Relaxed structures from a DFT study of a regular C-C bond near the interface of SiO2 on the polar faces of 4H-SiC (model 4)

They can include metastable forms and reference structures, such as a clean host or a free molecule. Learned potentials proposed many of the starting structures, and made any amorphous part.

A reaction's end (C92H10O62Si118), relaxed in HSE06:
282
Lattice="11.0972 0 0 -0.4268 11.089 0 -0.2095 -0.4619 25.8273" pbc="T T T"
C 10.216 9.21 0.565
C 1.644 0.391 0.731
C 9.737 1.122 0.732
C 6.707 1.916 0.701
C 0.76 3.328 0.727
C 8.882 4.121 0.66
C 7.173 9.96 0.679
C 3.768 2.573 0.847
C 5.92 4.712 0.819
C 2.944 5.532 0.795
C -0.041 6.28 0.778
C 8.046 7.029 0.806
C 5.068 7.735 0.843
C 2.184 8.562 0.777
C 4.178 10.663 0.762
Si 6.315 0.149 1.268
Si 8.448 2.372 1.309
Si 1.681 6.79 1.324
Si 9.77 7.519 1.324
Si 0.804 9.744 1.327
Si 8.918 10.455 1.263
Si 3.348 0.84 1.394
Si 0.349 1.607 1.36
Si 2.477 3.816 1.372
Si 10.593 4.569 1.355
Si 7.625 5.303 1.389
Si 4.644 6.003 1.378
Si 6.769 8.238 1.393
Si 5.444 3.056 1.533
Si 3.84 8.97 1.534
C 6.351 0.127 3.203
C 0.366 1.598 3.246
C 8.471 2.349 3.219
C 10.605 4.557 3.247
C 1.665 6.791 3.235
C 9.767 7.524 3.228
C 0.797 9.725 3.228
C 8.912 10.459 3.187
C 3.356 0.846 3.28
C 2.491 3.812 3.269
C 7.625 5.293 3.275
C 4.657 6.017 3.276
C 6.776 8.256 3.274
C 5.478 3.059 3.364
C 3.81 8.987 3.364
Si 9.751 1.103 3.843
Si 1.644 0.362 3.877
Si 6.781 1.832 3.892
Si 3.76 2.573 3.922
Si 0.785 3.323 3.88
Si 8.906 4.061 3.879
Si 5.926 4.798 3.921
Si 2.934 5.542 3.876
Si -0.05 6.29 3.856
Si 8.064 7.024 3.877
Si 5.086 7.743 3.923
Si 2.078 8.499 3.896
Si 10.185 9.239 3.856
Si 7.203 9.985 3.852
Si 4.231 10.727 3.905
C 9.755 1.102 5.74
C -0.054 6.283 5.747
C 10.186 9.243 5.745
C 7.2 9.984 5.747
C 1.65 0.366 5.764
C 6.781 1.836 5.778
C 3.778 2.578 5.794
C 0.79 3.319 5.763
C 8.909 4.055 5.763
C 5.927 4.8 5.792
C 2.933 5.541 5.761
C 8.059 7.021 5.761
C 5.074 7.756 5.793
C 2.075 8.502 5.775
C 4.225 10.726 5.785
Si 8.06 0.607 6.397
Si 5.071 1.353 6.423
Si 2.072 2.095 6.408
Si 10.185 2.822 6.396
Si 7.209 3.563 6.406
Si 4.212 4.306 6.401
Si 1.223 5.045 6.382
Si 9.337 5.783 6.383
Si 6.351 6.528 6.406
Si 3.359 7.263 6.401
Si 0.366 8.008 6.387
Si 8.478 8.752 6.379
Si 5.499 9.489 6.412
Si 2.511 10.229 6.401
Si 10.611 10.968 6.382
C -0.053 -0.114 8.271
C 8.06 0.605 8.285
C 5.075 1.349 8.318
C 2.082 2.105 8.298
C 10.187 2.82 8.297
C 7.212 3.565 8.296
C 4.219 4.301 8.281
C 1.224 5.042 8.266
C 9.332 5.783 8.271
C 6.339 6.534 8.281
C 3.357 7.257 8.289
C 0.365 8.009 8.278
C 8.474 8.754 8.268
C 5.494 9.492 8.312
C 2.512 10.229 8.291
Si 1.659 0.381 8.899
Si 9.756 1.093 8.926
Si 6.793 1.837 8.92
Si 3.796 2.585 8.93
Si 0.793 3.331 8.922
Si 8.919 4.061 8.922
Si 5.925 4.806 8.89
Si 2.933 5.518 8.896
Si -0.055 6.271 8.881
Si 8.045 7.024 8.876
Si 5.059 7.764 8.921
Si 2.082 8.497 8.897
Si 10.18 9.255 8.881
Si 7.206 9.982 8.93
Si 4.21 10.716 8.954
C 8.041 7.031 10.739
C 1.665 0.394 10.768
C 9.749 1.083 10.825
C 6.81 1.833 10.797
C 3.825 2.586 10.826
C 0.789 3.333 10.817
C 8.924 4.069 10.821
C 5.93 4.815 10.756
C 2.933 5.493 10.77
C -0.05 6.271 10.752
C 5.049 7.764 10.814
C 2.08 8.49 10.773
C 10.181 9.261 10.752
C 7.2 9.984 10.83
C 4.202 10.715 10.87
Si 9.763 7.521 11.306
Si 0.802 9.749 11.343
Si 0.357 1.596 11.406
Si 5.564 3.09 11.396
Si 7.628 5.314 11.389
Si 4.625 6.02 11.39
Si 1.667 6.742 11.359
Si 6.77 8.256 11.419
Si 6.35 0.132 11.476
Si 3.354 0.892 11.479
Si 8.504 2.343 11.467
Si 2.512 3.763 11.461
Si 10.62 4.587 11.481
Si 3.755 8.978 11.49
Si 8.906 10.441 11.5
C 9.757 7.519 13.116
C 5.741 3.14 13.246
C 1.703 6.674 13.202
C 0.803 9.749 13.178
C 0.326 1.583 13.261
C 7.624 5.348 13.265
C 4.598 6.006 13.261
C 6.766 8.248 13.309
C 6.337 0.152 13.38
C 3.272 0.956 13.407
C 8.544 2.359 13.385
C 2.473 3.639 13.38
H 4.749 2.843 13.51
C 10.602 4.637 13.47
C 3.722 8.979 13.461
C 8.9 10.395 13.512
Si 8.123 7.05 13.801
Si 1.573 0.331 13.865
Si 5.927 4.854 13.859
Si 2.923 5.42 13.891
Si -0.007 6.483 13.914
Si 5.073 7.703 13.919
Si 1.886 8.409 13.92
Si 10.327 9.086 13.922
Si 9.77 1.076 13.97
Si 6.862 1.872 13.986
Si 0.714 3.294 13.959
Si 8.861 4.142 13.991
Si 7.112 9.941 14.045
Si 4.162 10.77 13.988
C 3.107 2.373 14.142
H 3.979 2.646 14.728
H 2.456 2.183 14.987
C 0.361 8.006 15.137
O 8.452 7.007 15.415
O 1.363 0.394 15.514
O 5.706 4.918 15.487
O 2.833 5.408 15.521
O 5.353 7.504 15.534
O 9.947 1.129 15.618
O 6.967 1.929 15.624
O 0.66 3.01 15.605
O 8.606 4.377 15.615
O 4.233 10.681 15.627
O 6.741 9.858 15.672
Si 0.335 1.498 16.166
H 0.364 8.054 16.218
Si 8.47 5.768 16.465
Si 5.624 6.208 16.484
Si 5.44 10.216 16.61
Si 2.913 5.489 17.125
Si 6.743 1.85 17.218
O 7.06 6.045 17.272
O 9.797 5.751 17.375
O 5.537 2.868 17.549
O 1.46 6.098 17.535
O 4.328 6.247 17.462
O 6.26 0.362 17.559
O 0.484 1.441 17.748
O 4.859 9.203 17.756
O 3.205 4.101 17.904
O 8.016 2.026 18.22
Si -0.015 6.21 18.222
Si 4.489 3.424 18.638
O -0.345 7.763 18.564
Si 0.222 0.869 19.229
O 10.494 10.376 19.153
Si 4.572 9.606 19.313
O 3.931 -0.281 19.482
O 3.786 2.264 19.463
O 0.045 5.243 19.54
Si -0.024 8.944 19.618
O 5.409 4.303 19.662
O 10.104 1.759 19.839
Si 8.488 1.961 19.786
O 1.575 8.999 19.76
O 5.953 9.967 20.011
O 1.592 0.957 20.085
Si 3.209 0.972 20.186
O 2.243 6.458 20.236
O 4.017 8.346 20.174
O 7.92 3.369 20.395
Si 2.521 8.011 20.619
O 7.924 0.754 20.725
Si 1.071 5.452 20.755
Si 6.442 3.89 20.852
O 8.253 9.285 20.957
O 10.565 8.479 21.083
Si 7.05 10.337 21.093
O 1.785 4.151 21.408
O 5.799 2.61 21.592
O 8.567 6.758 21.742
O 3.637 1.105 21.756
Si 9.15 8.263 21.81
O 6.546 5.145 21.862
O 0.379 6.177 22.025
O 2.139 8.201 22.197
Si 4.568 2.18 22.518
O 6.532 10.062 22.609
Si 7.479 6.106 22.755
O 3.783 3.531 22.936
Si 2.428 4.368 22.898
Si 1.375 7.019 23.018
O 2.588 5.945 23.3
O 6.625 7.376 23.383
O 9.196 8.567 23.413
Si 6.234 8.941 23.745
O 5.197 1.57 23.889
O 8.219 5.172 23.898
O 4.631 9.03 23.974
O 0.97 1.422 24.134
O 7.652 2.55 24.072
O 10.118 3.268 24.113
O 1.48 3.904 24.093
O -0.013 10.055 24.094
O 2.967 -0.343 24.169
O 0.332 7.465 24.173
Si 10.38 8.677 24.525
Si 8.646 3.736 24.594
Si 1.469 0.003 24.704
Si 0.465 2.843 24.709
Si 6.266 2.284 24.877
Si 3.46 9.625 24.902
O 7.026 9.452 25.066
O 5.743 3.839 25.247
O 2.446 8.335 25.234
H 9.538 0.674 25.461
H 2.765 5.079 25.533
H -0.25 5.806 25.512
H 7.799 6.56 25.543
H 3.627 2.12 25.583
H 4.794 7.283 25.579
